Relaxed crystal structures

Ti3Ag2 (I4/mmm), relaxed in r2SCAN:
{"group": "I4/mmm", "cell": {"a": 2.89, "c": 20.536}, "sites": [["Ti", "2a", 0, 0, 0], ["Ti", "4e", 0, 0, 0.4032], ["Ag", "4e", 0, 0, 0.1991]]}

Zr2TiAg2 (I4/mmm), relaxed in r2SCAN:
{"group": "I4/mmm", "cell": {"a": 3.381, "c": 16.963}, "sites": [["Ti", "2a", 0, 0, 0], ["Zr", "4e", 0, 0, 0.396], ["Ag", "4e", 0, 0, 0.2048]]}

Ti2Cd (I4/mmm), relaxed in r2SCAN:
{"group": "I4/mmm", "cell": {"a": 2.841, "c": 13.507}, "sites": [["Cd", "2a", 0, 0, 0], ["Ti", "4e", 0, 0, 0.3228]]}

Ti7Ag4 (I4/mmm), relaxed in r2SCAN:
{"group": "I4/mmm", "cell": {"a": 2.912, "c": 44.364}, "sites": [["Ti", "2a", 0, 0, 0], ["Ti", "4e", 0, 0, 0.4556], ["Ag", "4e", 0, 0, 0.0908], ["Ti", "4e", 0, 0, 0.3626], ["Ti", "4e", 0, 0, 0.1797], ["Ag", "4e", 0, 0, 0.2733]]}

Ti2Ag (I4/mmm), relaxed in r2SCAN:
{"group": "I4/mmm", "cell": {"a": 2.907, "c": 60.681}, "sites": [["Ag", "2a", 0, 0, 0], ["Ti", "4e", 0, 0, 0.4659], ["Ti", "4e", 0, 0, 0.0665], ["Ti", "4e", 0, 0, 0.4009], ["Ag", "4e", 0, 0, 0.1331], ["Ti", "4e", 0, 0, 0.3326], ["Ti", "4e", 0, 0, 0.1984], ["Ag", "4e", 0, 0, 0.2672]]}

Ti11Ag6 (I4/mmm), relaxed in r2SCAN:
{"group": "I4/mmm", "cell": {"a": 2.9, "c": 69.307}, "sites": [["Ti", "2a", 0, 0, 0], ["Ti", "4e", 0, 0, 0.47], ["Ti", "4e", 0, 0, 0.0583], ["Ag", "4e", 0, 0, 0.4117], ["Ti", "4e", 0, 0, 0.1185], ["Ti", "4e", 0, 0, 0.3543], ["Ag", "4e", 0, 0, 0.176], ["Ag", "4e", 0, 0, 0.2939], ["Ti", "4e", 0, 0, 0.2364]]}
